Relaxed surfaces of Zr9Al5Ru12Sb2Rb2 (P-4m2)

Miller indices refer to the conventional cell with roughly a = 4.5 Å, c = 28.8 Å. A slab's termination, or an adsorbate's site, needn't be the most stable one. Unless it was free, the lattice is the bulk crystal's, which may come from another functional.

A (001) slab (5 Al, 2 Rb, 12 Ru, 2 Sb and 9 Zr atoms), relaxed in r2SCAN:
30
Lattice="4.478 0 0 0 4.478 0 0 0 42.1798" pbc="T T F"
Rb 0 2.239 7.916
Sb 2.239 0 9.594
Zr 0 0 11.665
Zr 2.239 2.239 11.746
Ru 0 2.239 13.211
Ru 2.239 0 13.276
Al 2.239 2.239 14.909
Zr 0 0 14.951
Ru 2.239 0 16.417
Ru 0 2.239 16.415
Al 0 0 18.001
Zr 2.239 2.239 18.004
Ru 2.239 0 19.535
Ru 0 2.239 19.534
Zr 0 0 21.09
Al 2.239 2.239 21.09
Ru 2.239 0 22.646
Ru 0 2.239 22.645
Al 0 0 24.179
Zr 2.239 2.239 24.175
Ru 2.239 0 25.765
Ru 0 2.239 25.763
Zr 0 0 27.229
Al 2.239 2.239 27.271
Ru 0 2.239 28.903
Ru 2.239 0 28.969
Zr 2.239 2.239 30.433
Zr 0 0 30.515
Sb 0 2.239 32.586
Rb 2.239 0 34.264

A (001) slab with Rb8Sb4 beyond the crystal's formula (10 Al, 12 Rb, 24 Ru, 8 Sb and 18 Zr atoms), relaxed in r2SCAN:
72
Lattice="6.3329 0 0 0 6.3329 0 0 0 55.0474" pbc="T T F"
Rb 4.566 1.477 7.99
Rb 1.785 5.029 8.005
Sb 5.264 4.318 10.047
Sb 1.066 2.185 10.052
Rb 4.455 1.38 11.837
Rb 1.862 5.12 11.849
Rb 1.499 1.755 14.415
Rb 4.835 4.754 14.413
Sb 4.71 1.632 16.006
Sb 1.624 4.878 16.005
Zr 0 0.088 18.098
Zr 3.167 3.256 18.099
Zr 3.166 0.089 18.18
Zr 0 3.255 18.174
Ru 1.582 1.674 19.643
Ru 4.752 4.837 19.643
Ru 4.752 1.674 19.71
Ru 1.581 4.836 19.71
Al 3.167 0.089 21.341
Al 0 3.255 21.34
Zr 0 0.089 21.385
Zr 3.167 3.255 21.385
Ru 1.583 1.672 22.849
Ru 4.75 4.838 22.849
Ru 4.75 1.672 22.852
Ru 1.583 4.838 22.852
Al 0 0.088 24.435
Zr 3.166 0.089 24.437
Zr 0 3.255 24.437
Al 3.167 3.255 24.435
Ru 1.583 1.672 25.969
Ru 4.75 1.672 25.97
Ru 1.583 4.838 25.97
Ru 4.75 4.838 25.969
Zr 0 0.089 27.524
Al 3.166 0.089 27.524
Al 0 3.255 27.524
Zr 3.166 3.255 27.524
Ru 1.583 1.672 29.078
Ru 4.75 1.672 29.079
Ru 1.583 4.838 29.079
Ru 4.75 4.838 29.078
Al 0 0.089 30.612
Zr 3.166 0.088 30.61
Zr 0 3.255 30.61
Al 3.166 3.255 30.612
Ru 1.583 1.672 32.196
Ru 4.749 1.672 32.199
Ru 1.583 4.838 32.199
Ru 4.75 4.838 32.196
Zr 0 0.089 33.662
Al 3.166 0.089 33.707
Al 0 3.255 33.706
Zr 3.166 3.255 33.662
Ru 1.585 1.67 35.338
Ru 4.747 4.84 35.338
Ru 4.748 1.67 35.405
Ru 1.585 4.84 35.405
Zr 0 0.089 36.949
Zr 3.166 0.088 36.874
Zr 0 3.255 36.867
Zr 3.166 3.255 36.949
Sb 1.542 1.712 39.042
Sb 4.79 4.798 39.041
Rb 4.664 1.587 40.635
Rb 1.667 4.922 40.633
Rb 1.304 1.954 43.198
Rb 5.044 4.546 43.21
Sb 4.235 1.151 45
Sb 2.101 5.351 44.995
Rb 1.382 1.863 47.043
Rb 4.933 4.644 47.058
